Relaxed surfaces of Tm4AsS3 (Pm-3m)

Miller indices refer to the conventional cell with roughly a = 5.5 Å. A slab's termination, or an adsorbate's site, needn't be the most stable one. Unless it was free, the lattice is the bulk crystal's, which may come from another functional.

A (100) slab with S2Tm2 beyond the crystal's formula (As2S8Tm10), relaxed in r2SCAN+rVV10:
20
Lattice="5.4769 0 0 0 5.4769 0 0 0 26.2538" pbc="T T F"
S 2.738 0 7.506
S 0 2.738 7.506
Tm 2.738 2.738 7.761
Tm 0 0 7.868
Tm 2.738 0 10.33
Tm 0 2.738 10.33
As 2.738 2.738 10.41
S 0 0 10.457
Tm 0 0 13.127
S 2.738 0 13.127
S 0 2.738 13.127
Tm 2.738 2.738 13.127
S 0 0 15.797
As 2.738 2.738 15.844
Tm 2.738 0 15.924
Tm 0 2.738 15.924
Tm 0 0 18.386
Tm 2.738 2.738 18.492
S 2.738 0 18.747
S 0 2.738 18.747

A (100) slab with S10Tm12 beyond the crystal's formula (As2S16Tm20), relaxed in r2SCAN+rVV10:
38
Lattice="7.7455 0 0 0 7.7455 0 0 0 26.2538" pbc="T T F"
S 1.937 1.936 7.576
S 5.809 1.936 7.576
S 1.937 5.809 7.576
S 5.809 5.809 7.576
Tm 3.873 0 7.846
Tm 0 0 7.946
Tm 3.873 3.873 7.946
Tm 0 3.873 8.182
Tm 1.904 1.969 10.385
Tm 5.842 1.969 10.385
Tm 1.904 5.777 10.385
Tm 5.842 5.777 10.385
S 0 0 10.507
As 3.873 0 10.493
S 3.873 3.873 10.507
Tm 0 3.873 13.042
Tm 0 0 13.127
S 1.936 1.936 13.127
S 5.809 1.936 13.127
Tm 3.873 3.873 13.127
S 1.936 5.809 13.127
S 5.809 5.809 13.127
Tm 3.873 0 13.212
S 0 0 15.747
S 3.873 3.873 15.747
As 0 3.873 15.761
Tm 1.969 1.904 15.869
Tm 5.777 1.904 15.869
Tm 1.969 5.842 15.869
Tm 5.777 5.842 15.869
Tm 3.873 0 18.071
Tm 0 0 18.307
Tm 3.873 3.873 18.307
Tm 0 3.873 18.407
S 1.936 1.937 18.678
S 5.809 1.937 18.678
S 1.936 5.809 18.678
S 5.809 5.809 18.678

A (100) slab with S4Tm2 beyond the crystal's formula (As4S16Tm18), relaxed in r2SCAN+rVV10:
38
Lattice="7.7455 0 0 0 7.7455 0 0 0 26.2538" pbc="T T F"
S 1.996 1.996 7.592
S 5.75 1.996 7.592
S 1.996 5.75 7.592
S 5.75 5.75 7.592
Tm 3.873 0 7.732
Tm 0 3.873 7.732
Tm 3.873 3.873 7.872
S 0 0 10.399
As 3.873 0 10.378
Tm 1.915 1.915 10.373
Tm 5.831 1.915 10.373
As 0 3.873 10.378
Tm 1.915 5.831 10.373
Tm 5.831 5.831 10.373
S 3.873 3.873 10.452
Tm 0 0 13.127
Tm 3.873 0 13.127
S 1.932 1.932 13.127
S 5.813 1.932 13.127
Tm 0 3.873 13.127
Tm 3.873 3.873 13.127
S 1.932 5.813 13.127
S 5.813 5.813 13.127
S 3.873 3.873 15.802
S 0 0 15.855
As 3.873 0 15.876
Tm 1.915 1.915 15.88
Tm 5.831 1.915 15.88
As 0 3.873 15.876
Tm 1.915 5.831 15.88
Tm 5.831 5.831 15.88
Tm 3.873 3.873 18.382
Tm 3.873 0 18.521
Tm 0 3.873 18.521
S 1.996 1.996 18.662
S 5.75 1.996 18.662
S 1.996 5.75 18.662
S 5.75 5.75 18.662

A (100) slab with AsSTm2 beyond the crystal's formula (As3S7Tm10), relaxed in r2SCAN+rVV10:
20
Lattice="5.4769 0 0 0 5.4769 0 0 0 26.2538" pbc="T T F"
As 2.738 2.738 7.391
S 0 0 7.628
Tm 2.738 0 7.829
Tm 0 2.738 7.829
Tm 2.738 2.738 10.33
Tm 0 0 10.375
S 2.738 0 10.436
S 0 2.738 10.436
S 0 0 13.127
Tm 2.738 0 13.127
Tm 0 2.738 13.127
As 2.738 2.738 13.127
S 2.738 0 15.818
S 0 2.738 15.818
Tm 0 0 15.879
Tm 2.738 2.738 15.924
Tm 2.738 0 18.424
Tm 0 2.738 18.424
S 0 0 18.626
As 2.738 2.738 18.863

A (100) slab with S8Tm10 beyond the crystal's formula (AsS11Tm14), relaxed in r2SCAN+rVV10:
26
Lattice="5.4769 0 0 0 5.4769 0 0 0 31.7307" pbc="T T F"
S 2.738 0 7.655
S 0 2.738 7.655
Tm 0 0 8.036
Tm 2.738 2.738 8.2
Tm 2.738 0 10.431
Tm 0 2.738 10.431
S 0 0 10.567
Tm 0 0 13.126
S 2.738 0 13.147
S 0 2.738 13.147
Tm 2.738 2.738 13.141
S 0 0 15.865
Tm 2.738 0 15.865
Tm 0 2.738 15.865
As 2.738 2.738 15.865
Tm 0 0 18.604
S 2.738 0 18.584
S 0 2.738 18.584
Tm 2.738 2.738 18.59
S 0 0 21.164
Tm 2.738 0 21.3
Tm 0 2.738 21.3
Tm 2.738 2.738 23.531
Tm 0 0 23.695
S 2.738 0 24.076
S 0 2.738 24.076

A (100) slab with As2S2Tm2 beyond the crystal's formula (As6S14Tm18), relaxed in r2SCAN+rVV10:
38
Lattice="7.7455 0 0 0 7.7455 0 0 0 26.2538" pbc="T T F"
As 3.873 0 7.406
As 0 3.873 7.406
S 0 0 7.563
S 3.873 3.873 7.681
Tm 1.913 1.913 7.822
Tm 5.833 1.913 7.822
Tm 1.913 5.833 7.822
Tm 5.833 5.833 7.822
Tm 3.873 0 10.372
S 1.947 1.947 10.414
S 5.799 1.947 10.414
Tm 0 3.873 10.372
Tm 3.873 3.873 10.407
S 1.947 5.799 10.414
S 5.799 5.799 10.414
S 0 0 13.148
As 3.873 0 13.127
Tm 1.936 1.936 13.127
Tm 5.809 1.936 13.127
As 0 3.873 13.127
S 3.873 3.873 13.106
Tm 1.936 5.809 13.127
Tm 5.809 5.809 13.127
Tm 0 0 15.847
S 1.926 1.926 15.84
S 5.819 1.926 15.84
S 1.926 5.819 15.84
S 5.819 5.819 15.84
Tm 3.873 0 15.882
Tm 0 3.873 15.882
Tm 1.96 1.96 18.432
Tm 5.785 1.96 18.432
Tm 1.96 5.785 18.432
Tm 5.785 5.785 18.432
S 0 0 18.573
S 3.873 3.873 18.691
As 3.873 0 18.847
As 0 3.873 18.847
